Relaxed point defects in RaSiO3 (C2/c)

Each is one defect in a periodic cell, named by the atoms that it adds and removes. Nearby atoms may have rearranged, and its site needn't be the most stable one. Unless it was free, the lattice is the bulk crystal's, which may come from another functional.

N in place of one O atom (NO53Ra18Si18, charge -1), relaxed in r2SCAN:
90
Lattice="-4.3103 0 10.7412 13.291 0 0.007 6.6455 11.5368 0.0035" pbc="T T T"
Ra 12.119 1.843 0.048
Ra 3.282 1.945 0.044
Ra 5.457 5.658 0.006
Ra 9.963 5.773 0.01
Ra 14.448 5.846 0.034
Ra 12.118 9.509 0.015
O 14.381 3.212 1.208
O 7.785 7.037 1.242
O 14.449 10.872 1.243
O 5.551 3.211 1.29
O 9.902 3.217 1.331
O 16.603 7.035 1.348
O 12.145 7.095 1.293
O 9.969 10.878 1.338
O 18.845 10.906 1.303
O 12.176 2.971 2.63
O 13.496 5.258 2.608
Si 7.133 7.422 2.648
Si 13.791 11.264 2.645
O 4.279 1.379 2.712
O 6.905 1.389 2.653
Si 5.586 2.424 2.684
Si 10.636 3.592 2.712
Si 13.804 3.557 2.693
O 10.857 5.262 2.702
Si 12.193 6.278 2.675
O 5.574 6.799 2.68
Si 4.014 7.425 2.728
O 4.256 9.087 2.701
O 6.893 9.085 2.662
Si 5.575 10.119 2.688
O 12.234 10.637 2.683
Si 10.671 11.257 2.73
O 7.826 7.036 4.039
O 14.489 10.878 4.035
N 1.2 3.18 4.127
O 5.627 3.22 4.068
O 9.972 3.209 4.118
O 3.374 7.048 4.14
O 12.209 7.069 4.069
O 10.019 10.845 4.126
O 5.595 10.894 4.083
Ra -0.914 1.867 5.317
Ra 1.169 5.686 5.313
Ra 7.823 1.917 5.378
Ra 3.269 2.053 5.354
Ra 5.66 5.65 5.359
Ra 9.967 5.86 5.384
Ra 12.329 9.489 5.369
Ra 7.824 9.632 5.374
Ra 16.612 9.73 5.397
O 5.687 0.614 6.642
O 12.242 4.535 6.644
O 5.638 8.353 6.62
O 1.154 0.62 6.719
O 10.003 0.613 6.694
O 3.425 4.485 6.676
O 7.794 4.494 6.708
O 10.035 8.307 6.676
O 14.451 8.398 6.734
Si 4.991 0.246 8.028
O 11.365 2.454 8.048
Si 11.601 4.117 8.041
O 4.738 6.31 8.05
Si 4.981 7.97 8.025
O 11.385 10.119 8.048
Si 1.864 0.255 8.104
O 3.429 0.868 8.055
Si 10.051 1.416 8.073
O 8.732 2.452 8.099
Si 8.481 4.112 8.106
O 10.038 4.737 8.089
Si 3.417 5.277 8.059
O 2.099 6.31 8.073
Si 1.857 7.971 8.099
O 3.422 8.592 8.068
Si 10.065 9.09 8.071
O 8.75 10.126 8.1
O 5.667 0.635 9.43
O -0.986 4.493 9.426
O 5.68 8.366 9.412
O -3.209 0.633 9.463
O 1.215 0.655 9.51
O 3.423 4.491 9.454
O 7.803 4.508 9.496
O 1.212 8.343 9.515
O 10.087 8.302 9.463
Ra 3.516 2.033 10.719
Ra 12.312 9.607 10.749
Ra 3.522 9.731 10.738

N in place of one O atom (NO53Ra18Si18, charge +1, atomic moments summing to 1.3 μB), loosely relaxed in r2SCAN:
90
Lattice="-4.3103 0 10.7412 13.291 0 0.007 6.6455 11.5368 0.0035" pbc="T T T"
Ra 5.47 5.667 0.023
Ra 12.111 9.51 0.009
Ra 16.616 9.61 0.018
Ra 7.829 9.718 0.007
O 7.781 7.027 1.247
O 14.428 10.888 1.241
N 14.518 3.136 1.337
O 5.548 3.213 1.274
O 9.962 3.179 1.322
O 16.583 7.033 1.348
O 12.206 7.063 1.283
O 9.964 10.894 1.322
O 18.826 10.919 1.309
Si 7.12 7.419 2.648
Si 13.773 11.278 2.645
O 4.238 1.412 2.69
O 6.882 1.404 2.656
Si 5.564 2.437 2.675
O 12.202 2.947 2.691
Si 10.618 3.582 2.72
O 10.901 5.236 2.696
O 13.531 5.25 2.663
Si 12.193 6.299 2.681
O 5.557 6.799 2.687
Si 3.997 7.422 2.73
O 4.241 9.085 2.708
O 6.876 9.083 2.658
Si 5.56 10.117 2.689
O 12.21 10.659 2.681
Si 10.649 11.284 2.72
Si 13.678 3.632 2.827
O 7.82 7.034 4.038
O 14.47 10.892 4.036
O 1.173 3.193 4.109
O 5.589 3.225 4.067
O 9.988 3.193 4.128
O 3.338 7.035 4.133
O 12.227 7.063 4.078
O 5.586 10.904 4.082
O 9.996 10.896 4.125
Ra 12.322 9.518 5.348
Ra -1.009 1.752 5.418
Ra 7.807 1.925 5.375
Ra 3.356 2.033 5.404
Ra 5.666 5.668 5.366
Ra 9.937 5.872 5.395
Ra 7.816 9.602 5.354
Ra 16.593 9.715 5.391
Ra 14.46 5.831 5.452
O 5.646 0.655 6.61
O 12.279 4.492 6.626
O 5.626 8.355 6.614
O 10.029 0.615 6.7
O 1.162 0.655 6.697
O 3.376 4.489 6.67
O 10.053 8.301 6.657
O 14.443 8.353 6.734
O 7.781 4.511 6.757
Si 4.985 0.251 8.004
O 3.431 0.879 8.038
O 11.372 2.444 8.043
Si 11.619 4.109 8.029
O 4.732 6.304 8.037
Si 4.976 7.968 8.02
Si 10.073 9.101 8.038
O 11.391 10.13 8.023
Si 1.88 0.247 8.066
Si 10.048 1.414 8.085
O 8.732 2.446 8.096
Si 8.502 4.11 8.129
O 10.061 4.736 8.067
Si 3.414 5.271 8.065
O 2.099 6.311 8.106
Si 1.856 7.976 8.119
O 3.416 8.594 8.07
O 8.755 10.127 8.055
O 5.669 0.637 9.402
O -0.984 4.489 9.421
O 5.679 8.349 9.41
O 10.089 8.327 9.44
O -3.213 0.65 9.484
O 1.244 0.624 9.483
O 3.445 4.475 9.453
O 1.2 8.364 9.522
O 7.89 4.477 9.564
Ra -0.824 1.831 10.61
Ra 7.704 1.742 10.686
Ra 3.514 2.032 10.727
Ra 5.649 5.78 10.728
Ra 10.178 5.986 10.662

N in place of one O atom (NO53Ra18Si18, atomic moments summing to 0.7 μB), loosely relaxed in r2SCAN:
90
Lattice="-4.3103 0 10.7412 13.291 0 0.007 6.6455 11.5368 0.0035" pbc="T T T"
Ra 12.107 1.812 0.021
Ra 3.328 1.899 0.017
Ra 5.456 5.663 0.007
Ra 9.963 5.758 0.014
Ra 12.112 9.5 0.014
Ra 16.619 9.618 0.01
O 7.772 7.029 1.244
O 14.429 10.874 1.247
O 5.538 3.206 1.292
O 9.949 3.187 1.349
O 14.433 3.183 1.255
O 16.594 7.035 1.343
O 12.182 7.059 1.305
O 9.955 10.879 1.338
O 18.835 10.904 1.307
Si 7.119 7.417 2.649
O 4.247 1.389 2.712
O 6.883 1.391 2.663
Si 5.566 2.423 2.688
O 12.212 2.95 2.691
Si 10.651 3.572 2.738
Si 13.773 3.574 2.655
O 10.891 5.236 2.72
O 13.529 5.237 2.67
Si 12.209 6.268 2.696
O 5.558 6.795 2.689
Si 3.998 7.42 2.727
O 4.244 9.083 2.715
O 6.881 9.08 2.664
Si 5.564 10.113 2.689
O 12.213 10.641 2.688
Si 10.653 11.262 2.73
Si 13.774 11.264 2.65
O 1.182 3.187 4.039
O 7.817 7.029 4.039
O 14.471 10.876 4.04
O 5.584 3.218 4.075
O 9.996 3.181 4.141
O 3.339 7.034 4.131
O 12.238 7.062 4.085
O 5.589 10.896 4.085
O 9.996 10.873 4.132
Ra -0.951 1.796 5.325
Ra 7.814 1.919 5.371
Ra 3.308 2.026 5.389
Ra 5.66 5.66 5.367
Ra 14.447 5.757 5.383
Ra 9.957 5.862 5.385
Ra 12.322 9.505 5.365
Ra 7.815 9.603 5.377
Ra 16.587 9.721 5.392
O 5.627 0.65 6.613
O 12.241 4.539 6.607
O 5.625 8.342 6.618
O 1.165 0.639 6.701
O 10 0.63 6.656
O 3.386 4.469 6.67
O 7.783 4.504 6.712
O 10.039 8.314 6.67
O 14.442 8.341 6.715
Si 4.977 0.26 8.019
N 11.443 2.414 8.028
Si 11.609 4.14 8.024
O 4.726 6.29 8.039
Si 4.968 7.953 8.022
O 11.382 10.133 8.038
Si 1.856 0.258 8.096
O 3.416 0.882 8.06
Si 10.034 1.405 8.06
O 8.71 2.448 8.085
Si 8.482 4.113 8.102
O 10.035 4.757 8.069
Si 3.407 5.258 8.062
O 2.089 6.291 8.083
Si 1.848 7.954 8.098
O 3.408 8.578 8.059
Si 10.063 9.101 8.062
O 8.744 10.132 8.086
O 5.674 0.647 9.409
O -1.001 4.524 9.421
O 5.666 8.34 9.413
O -3.244 0.629 9.457
O 1.202 0.646 9.502
O 3.429 4.468 9.453
O 7.825 4.5 9.508
O 1.194 8.344 9.503
O 10.085 8.313 9.455
Ra 3.525 2.017 10.736
Ra 10.15 5.867 10.746
Ra 3.505 9.723 10.731
